Relaxed structures: C2/m TiO(20-1) on Fm-3m Cu(111)

3 cells of TiO(20-1) on 15 of Cu(111), with [132] along [3-41]; the film is strained by +4.5% and +1.9% in the plane and −1.8% along its normal. The learned potential PET-MAD placed the film on the substrate, for up to three pairs of terminations. DFT then relaxed up to 6 Å on each side of the interface, with the rest of the substrate held and the rest of the film rigid, and the same atoms of each slab alone.

The interface (90 Cu, 45 O and 45 Ti atoms), relaxed in r2SCAN+rVV10:
180
Lattice="-2.5239 8.7432 0 -8.8338 -2.1858 0 0 0 35.84" pbc="T T F"
Cu -7.571 -1.462 6.575
Cu -8.833 0.724 6.575
Cu -6.309 0.724 6.575
Cu -3.785 0.724 6.575
Cu -1.261 0.724 6.575
Cu -10.095 2.909 6.575
Cu -7.571 2.909 6.575
Cu -5.047 2.909 6.575
Cu -2.523 2.909 6.575
Cu -8.833 5.095 6.575
Cu -6.309 5.095 6.575
Cu -3.785 5.095 6.575
Cu -7.571 7.281 6.575
Cu -5.047 7.281 6.575
Cu -2.523 7.281 6.575
Cu -8.834 -0.734 8.602
Cu -6.31 -0.734 8.602
Cu -3.786 -0.734 8.602
Cu -7.572 1.452 8.602
Cu -5.048 1.452 8.602
Cu -2.524 1.452 8.602
Cu -8.834 3.638 8.602
Cu -6.31 3.638 8.602
Cu -3.786 3.638 8.602
Cu -1.262 3.638 8.602
Cu -10.096 5.823 8.602
Cu -7.572 5.824 8.602
Cu -5.048 5.824 8.602
Cu -2.524 5.824 8.602
Cu -3.786 8.009 8.602
Cu -8.829 -2.184 10.635
Cu -7.567 0.002 10.635
Cu -5.043 0.002 10.635
Cu -2.519 0.002 10.635
Cu -8.829 2.188 10.635
Cu -6.305 2.188 10.635
Cu -3.781 2.188 10.635
Cu -1.257 2.188 10.635
Cu -10.091 4.374 10.635
Cu -7.567 4.374 10.635
Cu -5.043 4.374 10.635
Cu -2.519 4.374 10.635
Cu -8.829 6.559 10.635
Cu -6.305 6.559 10.635
Cu -3.781 6.559 10.635
Cu -7.581 -1.448 12.694
Cu -8.833 0.722 12.677
Cu -6.291 0.719 12.661
Cu -3.772 0.734 12.671
Cu -1.26 0.745 12.687
Cu -10.082 2.913 12.658
Cu -7.554 2.919 12.673
Cu -5.052 2.93 12.691
Cu -2.535 2.918 12.697
Cu -8.825 5.119 12.704
Cu -6.32 5.106 12.702
Cu -3.789 5.096 12.679
Cu -7.571 7.273 12.692
Cu -5.029 7.277 12.666
Cu -2.506 7.294 12.669
Cu -6.315 -0.746 14.713
Cu -3.759 -0.744 14.664
Cu -7.55 1.441 14.659
Cu -5.022 1.469 14.684
Cu -1.27 3.629 14.695
Cu -8.806 3.653 14.681
Cu -5.07 5.82 14.723
Cu -2.502 5.817 14.661
Cu -10.098 5.863 14.744
Cu -3.766 8.038 14.682
Cu -8.875 -0.705 14.78
Cu -2.517 1.48 14.76
Cu -6.33 3.681 14.772
Cu -3.816 3.655 14.758
Cu -7.573 5.824 14.842
Cu -5.025 0.001 16.638
Cu -8.84 2.173 16.613
Cu -3.763 6.567 16.625
Cu -7.573 0.012 16.737
Cu -2.522 0.004 16.706
Cu -6.307 2.174 16.676
Cu -10.081 4.364 16.669
Cu -2.501 4.369 16.725
Cu -0.02 0.016 16.826
Cu -3.765 2.181 16.818
Cu -6.266 6.63 16.849
Cu -5.061 4.395 16.885
Cu -8.824 6.564 16.889
Cu -7.635 4.268 17.102
Cu -1.22 2.273 17.375
Ti -5.266 -0.093 19.113
Ti -8.75 1.926 19.124
Ti -3.148 3.541 19.143
Ti -9.889 5.01 19.132
Ti -3.863 6.362 19.135
Ti -8.054 -0.926 19.2
Ti -2.06 0.494 19.168
Ti -5.93 2.756 19.172
O -4.943 4.574 19.224
Ti -6.739 5.596 19.17
O -2.828 8.222 19.248
O -7.026 0.923 19.272
O -4.119 1.668 19.326
O -2.031 5.332 19.326
O -8.73 6.769 19.318
Ti -1.04 2.332 21.017
Ti -7.768 3.776 21.035
Ti -5.655 7.417 21.047
O -9.078 2.112 21.148
O -8.104 -0.882 21.2
O -5.029 -0.227 21.167
O -2.347 0.649 21.177
O -5.998 2.767 21.19
O -2.934 3.422 21.168
O -9.665 4.873 21.168
O -6.971 5.748 21.184
O -3.904 6.402 21.177
Ti -4.224 1.733 21.367
Ti -2.127 5.383 21.355
Ti -8.844 6.833 21.372
O -1.178 2.407 23.129
O -7.913 3.861 23.14
Ti -8.126 -0.866 23.194
Ti -5.21 -0.124 23.194
Ti -2.265 0.603 23.236
Ti -8.996 2.061 23.23
Ti -6.024 2.776 23.192
Ti -3.103 3.519 23.191
Ti -9.835 4.974 23.192
Ti -6.892 5.705 23.237
Ti -3.923 6.421 23.19
O -5.809 7.508 23.15
O -7.115 0.979 23.253
O -5.011 4.621 23.254
O -2.908 8.264 23.254
Ti -4.109 1.669 25.04
Ti -2.005 5.312 25.04
Ti -8.736 6.769 25.04
O -8.087 -0.883 25.211
O -5.292 -0.076 25.201
O -2.28 0.602 25.199
O -9.011 2.059 25.199
O -5.984 2.76 25.211
O -3.189 3.567 25.201
O -9.919 5.024 25.201
O -6.907 5.702 25.199
O -3.881 6.403 25.211
Ti -7.17 1.015 25.371
Ti -5.066 4.658 25.371
Ti -2.963 8.301 25.371
O -4.139 1.689 27.142
O -2.036 5.332 27.142
O -8.767 6.789 27.142
Ti -5.25 -0.099 27.248
Ti -2.272 0.606 27.211
Ti -9.002 2.063 27.211
O -1.238 2.438 27.242
Ti -3.147 3.544 27.248
O -7.968 3.895 27.242
Ti -9.877 5.001 27.248
Ti -6.899 5.706 27.211
O -5.865 7.538 27.242
Ti -8.107 -0.881 27.254
Ti -6.004 2.762 27.254
Ti -3.9 6.405 27.254
Ti -6.986 0.905 29.089
Ti -4.883 4.548 29.089
Ti -2.779 8.191 29.089
Ti -1.422 2.537 29.185
Ti -8.152 3.994 29.185
Ti -6.049 7.637 29.185
O -8.358 -0.738 29.256
O -5.202 -0.13 29.276
O -2.147 0.539 29.266
O -8.877 1.996 29.266
O -6.255 2.905 29.256
O -3.099 3.513 29.276
O -9.829 4.97 29.276
O -6.774 5.639 29.266
O -4.152 6.548 29.256

The strained slab of C2/m TiO(20-1) alone (45 O and 45 Ti atoms), relaxed in r2SCAN+rVV10:
90
Lattice="-2.5239 8.7432 0 -8.8338 -2.1858 0 0 0 24" pbc="T T F"
O -7.041 0.934 6.834
O -4.937 4.577 6.834
O -2.834 8.22 6.834
O -4.013 1.615 6.896
O -1.907 5.256 6.892
O -8.639 6.714 6.894
Ti -8.023 -0.927 7.237
Ti -5.143 -0.163 7.176
Ti -2.109 0.513 7.16
Ti -8.839 1.97 7.16
Ti -5.921 2.717 7.237
Ti -3.038 3.482 7.176
Ti -9.769 4.937 7.176
Ti -6.736 5.613 7.16
Ti -3.815 6.358 7.237
Ti -1.052 2.333 8.939
Ti -7.783 3.79 8.939
Ti -5.68 7.433 8.939
O -8.077 -0.897 9.131
O -5.068 -0.205 9.116
O -2.282 0.614 9.132
Ti -4.155 1.695 9.076
O -9.013 2.072 9.132
O -5.974 2.746 9.131
O -2.966 3.437 9.116
O -9.695 4.894 9.116
Ti -2.052 5.338 9.074
O -6.91 5.715 9.132
O -3.87 6.389 9.131
Ti -8.782 6.796 9.075
Ti -8.074 -0.897 11.116
Ti -5.174 -0.143 11.119
O -1.154 2.392 11.061
Ti -5.97 2.746 11.116
Ti -3.071 3.499 11.119
O -7.885 3.849 11.061
Ti -9.802 4.957 11.119
Ti -3.868 6.389 11.116
O -5.782 7.492 11.061
Ti -2.241 0.591 11.164
O -7.076 0.956 11.181
Ti -8.971 2.048 11.165
O -4.973 4.599 11.181
Ti -6.868 5.691 11.164
O -2.869 8.242 11.181
Ti -4.061 1.642 12.967
Ti -1.958 5.285 12.967
Ti -8.688 6.742 12.967
O -8.04 -0.909 13.138
O -5.245 -0.102 13.128
O -2.233 0.576 13.126
O -8.963 2.033 13.126
O -5.937 2.734 13.138
O -3.142 3.541 13.128
O -9.872 4.998 13.128
O -6.86 5.676 13.126
O -3.833 6.377 13.138
Ti -7.122 0.989 13.298
Ti -5.019 4.631 13.298
Ti -2.916 8.274 13.298
Ti -2.224 0.58 15.138
O -4.092 1.663 15.068
Ti -8.955 2.037 15.138
O -1.989 5.306 15.068
Ti -6.851 5.68 15.138
O -8.719 6.763 15.068
Ti -8.059 -0.907 15.181
Ti -5.202 -0.125 15.175
O -1.191 2.412 15.169
Ti -5.956 2.736 15.181
Ti -3.099 3.518 15.175
O -7.921 3.869 15.169
Ti -9.83 4.975 15.175
Ti -3.853 6.379 15.181
O -5.818 7.512 15.169
Ti -6.938 0.878 17.016
Ti -4.835 4.521 17.016
Ti -2.732 8.164 17.016
Ti -1.374 2.51 17.112
Ti -8.105 3.968 17.112
Ti -6.001 7.611 17.112
O -8.311 -0.765 17.183
O -5.155 -0.156 17.203
O -2.1 0.513 17.193
O -8.83 1.97 17.193
O -6.208 2.878 17.183
O -3.052 3.487 17.203
O -9.782 4.944 17.203
O -6.727 5.613 17.193
O -4.105 6.521 17.183

The interface (90 Cu, 45 O and 45 Ti atoms), relaxed in r2SCAN+rVV10:
180
Lattice="-2.5239 8.7432 0 -8.8338 -2.1858 0 0 0 38.4" pbc="T T F"
Cu -7.571 -1.462 7.665
Cu -8.833 0.724 7.665
Cu -6.309 0.724 7.665
Cu -3.785 0.724 7.665
Cu -1.261 0.724 7.665
Cu -10.095 2.909 7.665
Cu -7.571 2.909 7.665
Cu -5.047 2.909 7.665
Cu -2.523 2.909 7.665
Cu -8.833 5.095 7.665
Cu -6.309 5.095 7.665
Cu -3.785 5.095 7.665
Cu -7.571 7.281 7.665
Cu -5.047 7.281 7.665
Cu -2.523 7.281 7.665
Cu -8.834 -0.734 9.693
Cu -6.31 -0.734 9.693
Cu -3.786 -0.734 9.693
Cu -7.572 1.452 9.693
Cu -5.048 1.452 9.693
Cu -2.524 1.452 9.693
Cu -8.834 3.638 9.693
Cu -6.31 3.638 9.693
Cu -3.786 3.638 9.693
Cu -1.262 3.638 9.693
Cu -10.096 5.823 9.693
Cu -7.572 5.824 9.693
Cu -5.048 5.824 9.693
Cu -2.524 5.824 9.693
Cu -3.786 8.009 9.693
Cu -8.829 -2.184 11.726
Cu -7.567 0.002 11.726
Cu -5.043 0.002 11.726
Cu -2.519 0.002 11.726
Cu -8.829 2.188 11.726
Cu -6.305 2.188 11.726
Cu -3.781 2.188 11.726
Cu -1.257 2.188 11.726
Cu -10.091 4.374 11.726
Cu -7.567 4.374 11.726
Cu -5.043 4.374 11.726
Cu -2.519 4.374 11.726
Cu -8.829 6.559 11.726
Cu -6.305 6.559 11.726
Cu -3.781 6.559 11.726
Cu -6.3 5.101 13.748
Cu -7.544 -1.467 13.76
Cu -8.826 0.741 13.762
Cu -6.301 0.732 13.794
Cu -3.786 0.728 13.785
Cu -1.262 0.723 13.76
Cu -10.094 2.923 13.787
Cu -7.58 2.915 13.773
Cu -5.031 2.902 13.769
Cu -2.501 2.908 13.765
Cu -8.822 5.088 13.772
Cu -3.764 5.101 13.773
Cu -7.553 7.292 13.774
Cu -5.05 7.299 13.774
Cu -2.518 7.282 13.792
Cu -8.807 -0.738 15.729
Cu -6.303 3.629 15.75
Cu -6.279 -0.733 15.823
Cu -2.524 1.441 15.804
Cu -7.571 1.474 15.822
Cu -3.746 3.626 15.782
Cu -1.245 3.663 15.812
Cu -10.068 5.81 15.814
Cu -7.554 5.826 15.781
Cu -5.03 5.84 15.761
Cu -3.795 8.009 15.816
Cu -3.788 -0.701 15.858
Cu -5.048 1.454 15.875
Cu -8.855 3.634 15.852
Cu -2.522 5.839 15.885
Cu -1.232 2.175 17.723
Cu -5.041 4.371 17.705
Cu -7.561 -0.011 17.782
Cu -7.55 4.363 17.769
Cu -8.814 6.549 17.849
Cu -6.291 6.548 17.79
Cu -11.339 6.559 17.763
Cu -2.488 0.014 17.931
Cu -6.294 2.207 17.915
Cu -3.761 2.195 17.881
Cu -2.516 4.353 17.896
Cu -3.793 6.543 17.946
Cu -5.038 -0.011 18.009
Cu -8.82 2.158 17.958
Cu -10.075 4.379 17.997
Ti -6.899 0.716 20.148
Ti -4.792 4.33 20.132
Ti -2.733 7.922 20.146
Ti -1.337 2.314 20.192
Ti -8.076 3.801 20.227
Ti -5.998 7.416 20.242
O -5.199 -0.279 20.345
O -9.854 4.762 20.35
O -2.088 0.278 20.437
O -8.792 1.793 20.429
O -3.096 3.339 20.374
O -8.404 -0.892 20.516
O -6.25 2.734 20.495
O -6.679 5.407 20.476
O -4.14 6.349 20.487
O -7.029 0.748 22.259
O -4.913 4.38 22.272
O -2.822 8.024 22.26
Ti -8.122 -1.056 22.404
Ti -5.097 -0.369 22.355
Ti -2.279 0.416 22.379
Ti -8.996 1.89 22.377
Ti -6.008 2.592 22.419
Ti -2.983 3.266 22.359
Ti -9.724 4.725 22.356
Ti -6.913 5.536 22.394
Ti -3.91 6.222 22.424
O -4.131 1.502 22.459
O -2.025 5.14 22.46
O -8.775 6.609 22.455
Ti -1.09 2.172 24.23
Ti -7.827 3.632 24.229
Ti -5.725 7.279 24.229
O -8.124 -1.054 24.407
O -5.102 -0.37 24.412
O -2.332 0.463 24.418
O -9.063 1.917 24.416
O -6.02 2.592 24.41
O -2.992 3.269 24.413
O -9.728 4.73 24.412
O -6.964 5.563 24.426
O -3.919 6.231 24.411
Ti -4.229 1.555 24.572
Ti -2.124 5.197 24.572
Ti -8.86 6.657 24.572
O -1.189 2.233 26.331
O -7.92 3.69 26.331
O -5.816 7.333 26.331
Ti -8.135 -1.045 26.399
Ti -5.223 -0.305 26.428
Ti -2.282 0.434 26.445
Ti -9.012 1.891 26.445
Ti -6.032 2.598 26.399
Ti -3.12 3.338 26.428
Ti -9.851 4.795 26.428
Ti -6.909 5.534 26.445
Ti -3.928 6.241 26.399
O -7.129 0.804 26.488
O -5.026 4.447 26.488
O -2.922 8.09 26.488
O -8.088 -1.074 28.444
O -5.26 -0.277 28.436
O -2.254 0.416 28.427
O -8.984 1.873 28.427
O -5.985 2.569 28.444
O -3.156 3.366 28.436
O -9.887 4.823 28.436
O -6.881 5.516 28.427
O -3.882 6.212 28.444
Ti -4.105 1.485 28.474
Ti -2.002 5.128 28.474
Ti -8.732 6.586 28.474
Ti -7.154 0.818 28.602
Ti -5.051 4.462 28.602
Ti -2.947 8.104 28.602
Ti -2.267 0.42 30.327
Ti -8.998 1.878 30.327
Ti -6.894 5.521 30.327
Ti -8.226 -1.015 30.433
Ti -5.113 -0.362 30.382
Ti -6.123 2.628 30.433
Ti -3.01 3.281 30.382
Ti -9.741 4.738 30.382
Ti -4.019 6.271 30.433
O -4.172 1.527 30.683
O -1.173 2.219 30.745
O -7.904 3.677 30.745
O -2.069 5.17 30.683
O -8.8 6.628 30.683
O -5.8 7.32 30.745

The strained slab of C2/m TiO(20-1) alone (45 O and 45 Ti atoms), relaxed in r2SCAN+rVV10:
90
Lattice="-2.5239 8.7432 0 -8.8338 -2.1858 0 0 0 24" pbc="T T F"
O -8.193 -1.015 6.827
O -5.108 -0.367 6.799
O -6.089 2.627 6.825
O -3.005 3.275 6.799
O -9.736 4.733 6.799
O -3.987 6.27 6.827
O -1.938 0.23 6.856
Ti -6.801 0.612 6.906
O -8.668 1.688 6.856
Ti -4.699 4.252 6.906
O -6.565 5.33 6.856
Ti -2.595 7.897 6.906
Ti -1.261 2.269 7.033
Ti -7.992 3.726 7.031
Ti -5.888 7.369 7.032
Ti -8.022 -1.114 8.843
Ti -5.056 -0.398 8.819
Ti -2.232 0.4 8.846
Ti -8.962 1.858 8.845
Ti -5.918 2.529 8.842
Ti -2.953 3.245 8.819
Ti -9.683 4.702 8.819
Ti -6.859 5.501 8.846
Ti -3.816 6.173 8.843
O -6.957 0.7 8.868
O -4.854 4.343 8.868
O -2.751 7.986 8.868
O -4.076 1.465 8.96
O -1.973 5.109 8.96
O -8.703 6.566 8.959
Ti -1.038 2.141 10.672
Ti -7.769 3.598 10.672
Ti -5.666 7.241 10.672
O -8.079 -1.081 10.869
O -5.013 -0.423 10.884
O -2.292 0.436 10.874
O -9.023 1.893 10.874
O -5.975 2.562 10.869
O -2.909 3.22 10.884
O -9.64 4.677 10.884
O -6.92 5.536 10.874
O -3.872 6.205 10.869
Ti -4.186 1.528 11.074
Ti -2.082 5.171 11.074
Ti -8.813 6.628 11.074
O -1.135 2.2 12.792
O -7.866 3.657 12.792
O -5.762 7.3 12.792
Ti -8.081 -1.078 12.86
Ti -5.169 -0.339 12.888
Ti -2.228 0.401 12.905
O -7.075 0.771 12.949
Ti -8.958 1.858 12.905
Ti -5.978 2.565 12.86
Ti -3.066 3.304 12.888
O -4.972 4.414 12.949
Ti -9.796 4.762 12.888
Ti -6.855 5.501 12.905
Ti -3.874 6.208 12.86
O -2.868 8.057 12.949
O -8.034 -1.107 14.904
O -5.206 -0.31 14.897
O -2.2 0.383 14.887
Ti -4.051 1.452 14.934
O -8.93 1.84 14.887
O -5.931 2.535 14.904
O -3.103 3.333 14.897
O -9.833 4.79 14.897
Ti -1.948 5.095 14.934
O -6.827 5.483 14.887
O -3.828 6.178 14.904
Ti -8.678 6.553 14.934
Ti -7.1 0.785 15.063
Ti -4.997 4.428 15.063
Ti -2.893 8.071 15.063
Ti -5.059 -0.395 16.843
Ti -2.213 0.387 16.787
Ti -8.944 1.844 16.787
Ti -2.956 3.248 16.843
Ti -9.687 4.705 16.843
Ti -6.84 5.487 16.787
Ti -8.172 -1.048 16.894
Ti -6.069 2.595 16.894
Ti -3.965 6.238 16.894
O -4.118 1.494 17.143
O -2.015 5.137 17.143
O -8.746 6.594 17.143
O -1.119 2.186 17.205
O -7.85 3.644 17.205
O -5.746 7.287 17.205
